Relaxed structures from a DFT study of an adlayer of dmpd on Ru(0001)

They can include metastable forms and reference structures, such as a clean host or a free molecule. Learned potentials proposed many of the starting structures, and made any amorphous part.

A slab (C21H33Ru100), relaxed in rev-vdW-DF2 with the first 50 atoms held:
154
Lattice="13.5531 0 0 -6.7765 11.7373 0 0 0 27.5" pbc="T T F"
Ru 0 1.565 6
Ru 2.711 1.565 6
Ru 5.421 1.565 6
Ru 8.132 1.565 6
Ru 10.842 1.565 6
Ru -1.355 3.912 6
Ru 1.355 3.912 6
Ru 4.066 3.912 6
Ru 6.777 3.912 6
Ru 9.487 3.912 6
Ru -2.711 6.26 6
Ru 0 6.26 6
Ru 2.711 6.26 6
Ru 5.421 6.26 6
Ru 8.132 6.26 6
Ru -4.066 8.607 6
Ru -1.355 8.607 6
Ru 1.355 8.607 6
Ru 4.066 8.607 6
Ru 6.776 8.607 6
Ru -5.421 10.955 6
Ru -2.711 10.955 6
Ru 0 10.955 6
Ru 2.711 10.955 6
Ru 5.421 10.955 6
Ru 1.355 0.782 8.138
Ru 4.066 0.782 8.138
Ru 6.777 0.782 8.138
Ru 9.487 0.782 8.138
Ru 12.198 0.782 8.138
Ru 0 3.13 8.138
Ru 2.711 3.13 8.138
Ru 5.421 3.13 8.138
Ru 8.132 3.13 8.138
Ru 10.843 3.13 8.138
Ru -1.355 5.477 8.138
Ru 1.355 5.477 8.138
Ru 4.066 5.477 8.138
Ru 6.777 5.477 8.138
Ru 9.487 5.477 8.138
Ru -2.711 7.825 8.138
Ru 0 7.825 8.138
Ru 2.711 7.825 8.138
Ru 5.421 7.825 8.138
Ru 8.132 7.825 8.138
Ru -4.066 10.172 8.138
Ru -1.355 10.172 8.138
Ru 1.355 10.172 8.138
Ru 4.066 10.172 8.138
Ru 6.777 10.172 8.138
Ru 2.714 1.571 10.231
Ru 10.847 1.559 10.234
Ru -0.003 6.262 10.238
Ru 2.696 6.254 10.246
Ru 0.001 1.564 10.268
Ru 5.432 1.572 10.28
Ru 8.134 1.573 10.284
Ru -1.356 3.916 10.269
Ru 1.361 3.913 10.268
Ru 4.058 3.905 10.282
Ru 6.768 3.909 10.253
Ru 9.493 3.9 10.258
Ru -2.706 6.255 10.278
Ru 5.415 6.265 10.272
Ru 8.131 6.255 10.281
Ru -4.053 8.606 10.252
Ru -1.365 8.61 10.282
Ru 1.358 8.609 10.282
Ru 4.068 8.602 10.27
Ru 6.784 8.612 10.273
Ru -2.717 10.949 10.286
Ru 2.709 10.948 10.276
Ru -5.409 10.971 10.27
Ru 0.001 10.955 10.28
Ru 5.425 10.96 10.276
Ru 6.774 0.732 12.33
Ru 4.093 0.79 12.345
Ru 12.203 0.783 12.329
Ru 0.002 3.136 12.31
Ru 2.709 3.125 12.331
Ru -1.357 5.484 12.319
Ru 4.045 5.482 12.329
Ru 6.759 5.509 12.347
Ru 9.51 5.463 12.326
Ru 8.135 7.787 12.347
Ru -1.311 10.184 12.328
Ru 1.348 10.2 12.327
Ru 4.075 10.184 12.314
Ru 6.762 10.206 12.324
Ru 1.341 0.817 12.448
Ru 9.495 0.762 12.351
Ru 5.389 3.138 12.358
Ru 10.883 3.131 12.439
Ru -2.697 7.784 12.361
Ru -0.003 7.839 12.353
Ru 2.762 7.871 12.411
Ru 5.436 7.868 12.368
Ru 8.083 3.134 12.46
Ru 1.319 5.445 12.46
Ru -4.035 10.13 12.468
C 6.675 3.992 14.098
C -4.078 8.508 14.104
C 2.671 1.271 14.161
C 10.61 1.785 14.177
H 3.887 5.867 14.249
C 0.452 6.478 14.221
C 3.002 6.609 14.2
H 3.715 0.814 14.27
H 9.695 1.109 14.284
C 9.116 3.818 14.346
H 6.732 5.113 14.33
H 0.372 7.618 14.278
H 8.477 8.001 14.341
C -5.133 10.708 14.359
C 10.425 3.185 14.543
H 5.689 3.619 14.482
H 9.148 4.936 14.463
C 1.749 5.901 14.526
H -3.259 7.837 14.475
C 3.454 7.941 14.536
C 4.931 8.151 14.455
H 7.439 10.183 14.488
C 1.551 0.421 14.554
H 11.47 1.282 14.646
H 2.684 2.271 14.627
C 7.822 3.212 14.576
C -3.962 9.889 14.584
H -0.399 6.027 14.749
H 5.222 9.135 14.853
H 5.516 7.367 14.971
H 6.75 1.432 15.176
H -1.882 9.834 15.174
H 2.924 9.882 15.324
H 0.317 1.98 15.404
H -1.15 3.525 15.351
H -2.236 4.936 15.427
H 1.602 8.705 15.438
H 13.175 0.338 15.513
C 7.558 2.088 15.544
C -2.189 3.839 15.523
H 2.766 4.241 15.466
C 2.692 8.82 15.503
C -2.848 10.218 15.544
C 0.556 0.92 15.567
H 0.985 4.148 15.551
C 1.844 4.832 15.587
H 8.441 1.466 15.736
H -2.741 11.293 15.728
H 7.236 2.516 16.512
H 3.005 8.578 16.538
H -3.057 9.733 16.516
H 0.96 0.807 16.592
H 11.086 3.579 16.562
H 1.876 5.296 16.591

A slab (C21H33Ru100), relaxed in rev-vdW-DF2 with the first 50 atoms held:
154
Lattice="13.5531 0 0 -6.7765 11.7373 0 0 0 27.5" pbc="T T F"
Ru 0 1.565 6
Ru 2.711 1.565 6
Ru 5.421 1.565 6
Ru 8.132 1.565 6
Ru 10.842 1.565 6
Ru -1.355 3.912 6
Ru 1.355 3.912 6
Ru 4.066 3.912 6
Ru 6.777 3.912 6
Ru 9.487 3.912 6
Ru -2.711 6.26 6
Ru 0 6.26 6
Ru 2.711 6.26 6
Ru 5.421 6.26 6
Ru 8.132 6.26 6
Ru -4.066 8.607 6
Ru -1.355 8.607 6
Ru 1.355 8.607 6
Ru 4.066 8.607 6
Ru 6.776 8.607 6
Ru -5.421 10.955 6
Ru -2.711 10.955 6
Ru 0 10.955 6
Ru 2.711 10.955 6
Ru 5.421 10.955 6
Ru 1.355 0.782 8.138
Ru 4.066 0.782 8.138
Ru 6.777 0.782 8.138
Ru 9.487 0.782 8.138
Ru 12.198 0.782 8.138
Ru 0 3.13 8.138
Ru 2.711 3.13 8.138
Ru 5.421 3.13 8.138
Ru 8.132 3.13 8.138
Ru 10.843 3.13 8.138
Ru -1.355 5.477 8.138
Ru 1.355 5.477 8.138
Ru 4.066 5.477 8.138
Ru 6.777 5.477 8.138
Ru 9.487 5.477 8.138
Ru -2.711 7.825 8.138
Ru 0 7.825 8.138
Ru 2.711 7.825 8.138
Ru 5.421 7.825 8.138
Ru 8.132 7.825 8.138
Ru -4.066 10.172 8.138
Ru -1.355 10.172 8.138
Ru 1.355 10.172 8.138
Ru 4.066 10.172 8.138
Ru 6.777 10.172 8.138
Ru 2.713 1.57 10.239
Ru 10.849 1.562 10.238
Ru -0.014 6.263 10.232
Ru -5.421 10.969 10.249
Ru -0.001 1.565 10.271
Ru 5.428 1.571 10.266
Ru 8.129 1.558 10.269
Ru -1.359 3.912 10.272
Ru 1.356 3.915 10.269
Ru 4.066 3.905 10.286
Ru 6.767 3.897 10.266
Ru 9.502 3.9 10.252
Ru -2.706 6.26 10.294
Ru 2.696 6.264 10.263
Ru 5.411 6.268 10.284
Ru 8.132 6.251 10.282
Ru -4.053 8.604 10.268
Ru -1.363 8.61 10.266
Ru 1.361 8.602 10.29
Ru 4.067 8.612 10.253
Ru 6.777 8.61 10.286
Ru 2.716 10.939 10.282
Ru -2.704 10.956 10.271
Ru 0.003 10.952 10.281
Ru 5.424 10.959 10.287
Ru 6.77 0.742 12.324
Ru 4.088 0.804 12.344
Ru 9.492 0.763 12.342
Ru 12.203 0.775 12.324
Ru 0.003 3.124 12.312
Ru 2.704 3.13 12.324
Ru 9.504 5.443 12.32
Ru -1.356 5.466 12.341
Ru 4.036 5.463 12.32
Ru 6.728 5.476 12.34
Ru -0.038 7.837 12.348
Ru 8.143 7.783 12.343
Ru -1.321 10.182 12.32
Ru 1.321 10.204 12.329
Ru 6.792 10.193 12.329
Ru 8.1 3.112 12.381
Ru 5.429 3.181 12.398
Ru 1.337 5.452 12.428
Ru -2.766 7.808 12.396
Ru 5.451 7.836 12.359
Ru -4.036 10.15 12.375
Ru 4.093 10.193 12.36
Ru 1.35 0.81 12.462
Ru 10.879 3.11 12.472
Ru 2.728 7.863 12.478
C 0.231 6.351 14.142
C 4.113 8.631 14.103
C 2.657 1.102 14.211
C 10.464 1.83 14.216
C 6.388 4.097 14.22
C -4.038 8.172 14.22
H 3.719 0.677 14.261
H 9.565 1.122 14.262
C 8.892 3.84 14.304
H 6.626 5.218 14.311
H 0.098 7.481 14.276
H 8.425 7.817 14.311
H 5.057 8.028 14.344
C -5.071 10.47 14.3
H 8.925 4.96 14.409
C 2.738 6.614 14.371
H 7.494 9.937 14.4
C 1.577 0.184 14.536
C 10.21 3.222 14.548
C 7.576 3.261 14.509
C 1.528 5.802 14.539
H 3.682 6.024 14.503
C -3.912 9.62 14.507
H 4.277 9.685 14.462
H -0.644 5.851 14.596
C 2.862 8.039 14.592
H 11.307 1.359 14.741
H 2.64 2.065 14.737
H 5.529 3.952 14.897
H -3.488 7.504 14.905
H 6.553 1.423 15.053
H -1.809 9.666 15.053
H 1.851 9.866 15.161
H 0.795 3.919 15.31
H 13.153 0.046 15.4
C 7.338 2.095 15.442
H 2.56 4.141 15.445
C -2.786 10.001 15.443
C 0.536 0.61 15.546
H 0.308 1.681 15.46
H -1.432 3.543 15.519
C 1.587 4.655 15.513
H -2.485 4.984 15.464
C 2.014 8.843 15.543
H 8.237 1.497 15.631
C 11.08 3.889 15.586
H -2.726 11.078 15.638
H 1.034 8.389 15.734
H 6.988 2.487 16.416
H -2.95 9.495 16.414
H 2.538 8.922 16.514
H 0.894 0.409 16.574
H 10.702 3.662 16.601
H 1.471 5.019 16.553

A slab (C28H44Ru100), relaxed in rev-vdW-DF2 with the first 50 atoms held:
172
Lattice="13.5531 0 0 -6.7765 11.7373 0 0 0 27.5" pbc="T T F"
Ru 0 1.565 6
Ru 2.711 1.565 6
Ru 5.421 1.565 6
Ru 8.132 1.565 6
Ru 10.842 1.565 6
Ru -1.355 3.912 6
Ru 1.355 3.912 6
Ru 4.066 3.912 6
Ru 6.777 3.912 6
Ru 9.487 3.912 6
Ru -2.711 6.26 6
Ru 0 6.26 6
Ru 2.711 6.26 6
Ru 5.421 6.26 6
Ru 8.132 6.26 6
Ru -4.066 8.607 6
Ru -1.355 8.607 6
Ru 1.355 8.607 6
Ru 4.066 8.607 6
Ru 6.776 8.607 6
Ru -5.421 10.955 6
Ru -2.711 10.955 6
Ru 0 10.955 6
Ru 2.711 10.955 6
Ru 5.421 10.955 6
Ru 1.355 0.782 8.138
Ru 4.066 0.782 8.138
Ru 6.777 0.782 8.138
Ru 9.487 0.782 8.138
Ru 12.198 0.782 8.138
Ru 0 3.13 8.138
Ru 2.711 3.13 8.138
Ru 5.421 3.13 8.138
Ru 8.132 3.13 8.138
Ru 10.843 3.13 8.138
Ru -1.355 5.477 8.138
Ru 1.355 5.477 8.138
Ru 4.066 5.477 8.138
Ru 6.777 5.477 8.138
Ru 9.487 5.477 8.138
Ru -2.711 7.825 8.138
Ru 0 7.825 8.138
Ru 2.711 7.825 8.138
Ru 5.421 7.825 8.138
Ru 8.132 7.825 8.138
Ru -4.066 10.172 8.138
Ru -1.355 10.172 8.138
Ru 1.355 10.172 8.138
Ru 4.066 10.172 8.138
Ru 6.777 10.172 8.138
Ru 8.127 1.557 10.248
Ru 9.493 3.899 10.226
Ru 5.415 6.246 10.246
Ru 1.361 8.603 10.245
Ru 2.702 1.542 10.251
Ru 0.005 1.567 10.271
Ru 5.42 1.565 10.273
Ru 10.834 1.561 10.271
Ru -1.355 3.913 10.277
Ru 1.349 3.922 10.271
Ru 4.068 3.918 10.254
Ru 6.78 3.919 10.282
Ru 8.139 6.247 10.273
Ru -2.722 6.266 10.286
Ru 0 6.275 10.261
Ru 2.695 6.25 10.286
Ru -4.069 8.608 10.289
Ru -1.348 8.593 10.274
Ru 4.072 8.614 10.29
Ru 6.787 8.602 10.268
Ru -5.426 10.938 10.281
Ru 5.419 10.934 10.263
Ru -2.71 10.961 10.27
Ru -0.008 10.966 10.261
Ru 2.731 10.956 10.281
Ru 1.373 0.779 12.303
Ru 6.814 0.804 12.315
Ru 12.216 0.789 12.315
Ru 2.74 3.129 12.302
Ru 5.413 3.119 12.327
Ru 8.139 3.119 12.321
Ru 10.85 3.13 12.326
Ru -1.354 5.471 12.342
Ru 4.053 5.474 12.341
Ru -2.695 7.827 12.33
Ru 2.698 7.806 12.333
Ru 5.411 7.811 12.313
Ru -1.345 10.148 12.333
Ru 1.313 10.183 12.291
Ru 0.026 3.104 12.361
Ru 1.37 5.387 12.445
Ru 9.522 5.493 12.419
Ru 8.119 7.832 12.354
Ru -4.08 10.126 12.441
Ru 6.741 10.232 12.39
Ru 9.495 0.748 12.451
Ru 4.125 0.795 12.456
Ru 6.724 5.451 12.49
Ru 0.022 7.861 12.492
Ru 4.073 10.13 12.454
C 4.003 2.326 14.119
C 9.274 4.073 14.075
C 5.388 6.266 14.1
C -2.697 9.605 14.088
C 8.316 0.095 14.19
H 12.428 0.706 14.215
H 8.354 3.389 14.219
H -1.03 5.479 14.223
C 0.087 5.814 14.177
H 2.392 7.423 14.218
C 1.391 7.989 14.216
H -1.655 10.082 14.23
C 6.056 11.361 14.209
C 2.955 0.102 14.338
H 3.003 2.808 14.319
C 7.841 6.146 14.288
H 5.399 7.388 14.267
H 1.125 10.801 14.328
H 7.903 7.268 14.422
C 9.736 0.227 14.524
H 1.977 0.608 14.521
H 4.807 2.978 14.512
C 0.312 3.367 14.485
H 10.152 3.559 14.516
C 9.122 5.458 14.525
H 4.413 5.869 14.482
H -2.646 8.588 14.525
C 3.64 10.641 14.545
C 4.118 0.936 14.572
C 0.935 4.719 14.588
C 6.558 5.556 14.617
C 0.21 7.234 14.564
C -3.831 10.39 14.57
C 5.038 10.407 14.644
H 7.627 0.817 14.654
H 1.49 8.913 14.789
H 6.944 11.426 14.847
H -0.706 3.34 14.919
H 0.918 2.584 14.967
H 3.055 9.858 15.045
H 6.408 8.848 15.334
H 11.137 1.589 15.538
C 5.125 0.619 15.649
C 10.121 1.178 15.642
H 5.959 1.333 15.619
H 6.985 3.624 15.58
H 2.777 4.221 15.648
H -4.868 8.786 15.609
C 5.467 9.335 15.617
H -1.236 11.341 15.598
H 9.418 2.019 15.719
C 6.416 4.552 15.735
C 1.953 4.947 15.685
H -2.587 5.493 15.661
C 9.956 5.924 15.686
H 2.384 5.957 15.669
H -3.522 7.019 15.712
C -4.607 9.845 15.741
H -1.58 7.378 15.803
C -0.542 7.719 15.781
H 4.684 8.574 15.75
H 5.361 4.286 15.892
H -0.531 8.817 15.852
H -5.527 10.406 15.937
H 10.086 0.631 16.605
H 4.637 0.724 16.637
H 9.481 5.609 16.636
H 5.621 9.815 16.603
H 1.454 4.81 16.664
H 6.779 5.006 16.676
H -0.05 7.323 16.69
H -3.983 9.926 16.653

A slab (C28H44Ru100), relaxed in rev-vdW-DF2 with the first 50 atoms held:
172
Lattice="13.5531 0 0 -6.7765 11.7373 0 0 0 27.5" pbc="T T F"
Ru 0 1.565 6
Ru 2.711 1.565 6
Ru 5.421 1.565 6
Ru 8.132 1.565 6
Ru 10.842 1.565 6
Ru -1.355 3.912 6
Ru 1.355 3.912 6
Ru 4.066 3.912 6
Ru 6.777 3.912 6
Ru 9.487 3.912 6
Ru -2.711 6.26 6
Ru 0 6.26 6
Ru 2.711 6.26 6
Ru 5.421 6.26 6
Ru 8.132 6.26 6
Ru -4.066 8.607 6
Ru -1.355 8.607 6
Ru 1.355 8.607 6
Ru 4.066 8.607 6
Ru 6.776 8.607 6
Ru -5.421 10.955 6
Ru -2.711 10.955 6
Ru 0 10.955 6
Ru 2.711 10.955 6
Ru 5.421 10.955 6
Ru 1.355 0.782 8.138
Ru 4.066 0.782 8.138
Ru 6.777 0.782 8.138
Ru 9.487 0.782 8.138
Ru 12.198 0.782 8.138
Ru 0 3.13 8.138
Ru 2.711 3.13 8.138
Ru 5.421 3.13 8.138
Ru 8.132 3.13 8.138
Ru 10.843 3.13 8.138
Ru -1.355 5.477 8.138
Ru 1.355 5.477 8.138
Ru 4.066 5.477 8.138
Ru 6.777 5.477 8.138
Ru 9.487 5.477 8.138
Ru -2.711 7.825 8.138
Ru 0 7.825 8.138
Ru 2.711 7.825 8.138
Ru 5.421 7.825 8.138
Ru 8.132 7.825 8.138
Ru -4.066 10.172 8.138
Ru -1.355 10.172 8.138
Ru 1.355 10.172 8.138
Ru 4.066 10.172 8.138
Ru 6.777 10.172 8.138
Ru 9.49 3.91 10.229
Ru 8.145 6.251 10.247
Ru 5.421 10.952 10.238
Ru 2.701 1.54 10.259
Ru 8.135 1.547 10.275
Ru 0.006 1.566 10.276
Ru 5.415 1.559 10.27
Ru 10.844 1.561 10.284
Ru -1.358 3.913 10.27
Ru 1.342 3.919 10.273
Ru 4.068 3.919 10.265
Ru 6.771 3.908 10.281
Ru -2.719 6.275 10.281
Ru 0.001 6.277 10.261
Ru 2.696 6.252 10.282
Ru 5.426 6.26 10.272
Ru -4.053 8.611 10.275
Ru -1.347 8.598 10.282
Ru 1.353 8.597 10.25
Ru 4.067 8.614 10.28
Ru 6.777 8.61 10.267
Ru 2.724 10.944 10.255
Ru -5.417 10.952 10.268
Ru -2.704 10.965 10.267
Ru -0.014 10.96 10.28
Ru 1.342 0.746 12.336
Ru 12.196 0.8 12.341
Ru 2.731 3.14 12.305
Ru 5.399 3.144 12.324
Ru 8.136 3.14 12.311
Ru 10.854 3.138 12.311
Ru -1.359 5.471 12.339
Ru 4.062 5.469 12.307
Ru -2.696 7.835 12.329
Ru 2.702 7.794 12.329
Ru 8.109 7.823 12.329
Ru -1.344 10.16 12.345
Ru 1.335 10.186 12.303
Ru 6.764 10.152 12.312
Ru 6.829 0.821 12.385
Ru 9.469 0.819 12.423
Ru 0.008 3.088 12.364
Ru 1.346 5.383 12.447
Ru 6.714 5.479 12.407
Ru 9.522 5.494 12.421
Ru 5.389 7.787 12.367
Ru -4.09 10.127 12.409
Ru 4.098 10.141 12.443
Ru 4.109 0.804 12.488
Ru 0.016 7.862 12.494
C 3.909 2.313 14.118
C 9.156 4.175 14.116
C 5.119 11.159 14.123
C 2.75 0.127 14.231
H 11.965 0.575 14.232
H 2.919 2.868 14.245
H 8.216 3.534 14.219
H -1.077 5.453 14.225
C 0.042 5.785 14.182
C 7.77 6.302 14.161
H 2.346 7.334 14.209
H 7.958 7.442 14.229
C 1.371 7.931 14.228
C -2.845 9.649 14.166
C 2.596 11.207 14.18
H -1.842 10.16 14.313
H 1.714 10.497 14.253
H 1.733 0.618 14.371
C 5.476 7.163 14.439
C 7.444 0.95 14.464
C 0.27 3.342 14.493
C 9.004 5.567 14.503
C 6.404 6.006 14.536
C -4.04 10.418 14.515
C 8.921 0.788 14.571
C 3.882 0.944 14.627
H 4.715 2.928 14.563
H 10.009 3.668 14.592
C 0.888 4.692 14.598
C 0.175 7.202 14.561
H -2.799 8.642 14.61
C 3.866 10.552 14.552
H 6.008 10.716 14.604
H 1.481 8.844 14.809
H 6.91 0.085 14.895
H 7.085 1.873 14.94
H -0.761 3.313 14.893
H 4.498 6.946 14.893
H 5.895 8.075 14.9
H 0.864 2.561 14.989
H 10.711 1.657 15.523
H 6.703 4.058 15.508
H 8.366 8.85 15.512
H 5.043 4.707 15.594
C 6.109 4.977 15.603
H 2.405 5.898 15.632
C -4.97 9.923 15.593
H -5.924 10.469 15.579
C 9.644 1.468 15.718
H 2.694 4.145 15.688
C 1.913 4.918 15.688
H -2.768 5.593 15.735
C 9.788 6.055 15.691
H -3.658 7.148 15.693
H -1.641 7.376 15.746
C -0.602 7.711 15.75
H 3.252 8.784 15.716
H -0.585 8.811 15.8
C 3.876 9.683 15.791
C 4.623 0.609 15.9
H -1.751 11.325 15.937
H 9.168 2.419 15.991
H 4.893 9.36 16.043
H 5.44 1.312 16.093
H 9.581 0.82 16.612
H 6.32 5.415 16.599
H 9.252 5.783 16.621
H -4.511 10.099 16.585
H 3.499 10.275 16.645
H 3.904 0.7 16.736
H 1.404 4.851 16.67
H -0.137 7.326 16.678

A slab (C28H44Ru100), relaxed in rev-vdW-DF2 with the first 50 atoms held:
172
Lattice="13.5531 0 0 -6.7765 11.7373 0 0 0 27.5" pbc="T T F"
Ru 0 1.565 6
Ru 2.711 1.565 6
Ru 5.421 1.565 6
Ru 8.132 1.565 6
Ru 10.842 1.565 6
Ru -1.355 3.912 6
Ru 1.355 3.912 6
Ru 4.066 3.912 6
Ru 6.777 3.912 6
Ru 9.487 3.912 6
Ru -2.711 6.26 6
Ru 0 6.26 6
Ru 2.711 6.26 6
Ru 5.421 6.26 6
Ru 8.132 6.26 6
Ru -4.066 8.607 6
Ru -1.355 8.607 6
Ru 1.355 8.607 6
Ru 4.066 8.607 6
Ru 6.776 8.607 6
Ru -5.421 10.955 6
Ru -2.711 10.955 6
Ru 0 10.955 6
Ru 2.711 10.955 6
Ru 5.421 10.955 6
Ru 1.355 0.782 8.138
Ru 4.066 0.782 8.138
Ru 6.777 0.782 8.138
Ru 9.487 0.782 8.138
Ru 12.198 0.782 8.138
Ru 0 3.13 8.138
Ru 2.711 3.13 8.138
Ru 5.421 3.13 8.138
Ru 8.132 3.13 8.138
Ru 10.843 3.13 8.138
Ru -1.355 5.477 8.138
Ru 1.355 5.477 8.138
Ru 4.066 5.477 8.138
Ru 6.777 5.477 8.138
Ru 9.487 5.477 8.138
Ru -2.711 7.825 8.138
Ru 0 7.825 8.138
Ru 2.711 7.825 8.138
Ru 5.421 7.825 8.138
Ru 8.132 7.825 8.138
Ru -4.066 10.172 8.138
Ru -1.355 10.172 8.138
Ru 1.355 10.172 8.138
Ru 4.066 10.172 8.138
Ru 6.777 10.172 8.138
Ru 9.488 3.905 10.232
Ru 2.711 6.261 10.233
Ru 8.143 6.259 10.249
Ru -1.348 8.607 10.246
Ru 2.716 10.947 10.25
Ru 5.415 10.963 10.231
Ru 0.021 1.572 10.303
Ru 2.699 1.559 10.277
Ru 5.427 1.559 10.256
Ru 8.135 1.553 10.281
Ru 10.84 1.568 10.296
Ru -1.361 3.906 10.275
Ru 1.329 3.914 10.252
Ru 4.053 3.91 10.259
Ru 6.784 3.921 10.284
Ru -2.709 6.256 10.279
Ru 0.013 6.265 10.272
Ru 5.436 6.257 10.279
Ru -4.066 8.614 10.261
Ru 1.341 8.586 10.285
Ru 4.059 8.609 10.269
Ru 6.772 8.614 10.273
Ru -5.42 10.963 10.277
Ru -2.722 10.961 10.257
Ru -0.009 10.963 10.272
Ru -0.015 3.117 12.326
Ru 2.77 3.143 12.331
Ru 5.385 3.143 12.321
Ru 8.142 3.147 12.32
Ru 10.871 3.154 12.33
Ru -1.349 5.454 12.34
Ru 4.052 5.485 12.294
Ru 2.704 7.789 12.319
Ru 8.131 7.846 12.315
Ru -2.724 7.852 12.313
Ru -1.361 10.209 12.334
Ru 1.35 10.177 12.321
Ru 6.754 10.171 12.312
Ru 4.083 0.776 12.369
Ru 6.8 0.812 12.381
Ru 9.45 0.815 12.425
Ru 12.184 0.819 12.353
Ru 6.739 5.504 12.416
Ru 9.527 5.49 12.425
Ru 5.409 7.796 12.363
Ru 4.058 10.12 12.39
Ru -4.111 10.174 12.362
Ru 1.348 0.756 12.508
Ru 1.371 5.428 12.454
Ru -0.006 7.861 12.497
C -1.468 8.603 14.042
C 5.044 11.089 14.047
C 3.923 2.806 14.132
C 9.202 4.188 14.15
C 2.52 11.159 14.129
H 11.934 0.499 14.213
C 7.868 6.341 14.168
C -0.23 6.483 14.248
H 8.083 7.471 14.242
H -2.493 8.085 14.207
H 1.641 10.395 14.194
H 5.048 3.033 14.251
H 8.251 3.569 14.25
H -1.206 5.893 14.309
C 2.266 6.207 14.291
C 3.679 1.358 14.427
H 2.388 7.317 14.373
H -1.566 9.646 14.444
C 7.381 0.927 14.462
C 2.212 1.112 14.505
C 9.087 5.588 14.521
C 0.948 5.651 14.544
C 6.495 6.081 14.546
C 5.617 7.28 14.453
C -4.398 10.317 14.5
C 3.788 10.495 14.485
H 5.923 10.59 14.481
C 8.847 0.717 14.577
H 10.05 3.663 14.615
C -0.34 7.878 14.624
H 3.481 3.532 14.848
H 3.114 5.688 14.759
C -5.124 11.573 14.768
H 6.805 0.09 14.894
H 7.06 1.868 14.929
H 6.11 8.173 14.88
H -4.936 9.451 14.913
H -3.371 10.313 14.889
H 1.644 1.937 14.962
H 4.654 7.128 14.953
H -0.104 3.877 15.206
H 10.661 1.52 15.534
C 0.746 4.513 15.513
H 1.639 3.881 15.593
H 6.774 4.155 15.566
C 6.19 5.083 15.639
H -3.541 7.207 15.645
H 3.097 8.739 15.575
C 4.404 0.856 15.68
C 9.587 1.377 15.723
H 5.125 4.814 15.652
H -2.644 5.659 15.712
C 9.907 6.111 15.674
H 0.564 9.522 15.723
C 3.765 9.601 15.698
H -2.137 11.519 15.679
H -0.092 0.626 15.849
H 5.341 1.4 15.84
C 0.343 8.45 15.836
C -6.13 11.55 15.9
H 9.147 2.35 15.977
H 4.762 9.223 15.953
H 6.907 10.586 16.019
H 1.266 7.919 16.096
H 0.524 4.912 16.522
H 9.487 0.744 16.625
H 3.765 1.047 16.564
H 6.417 5.548 16.619
H 9.395 5.862 16.623
H 3.393 10.178 16.566
H -0.344 8.35 16.698
H -5.546 11.697 16.828
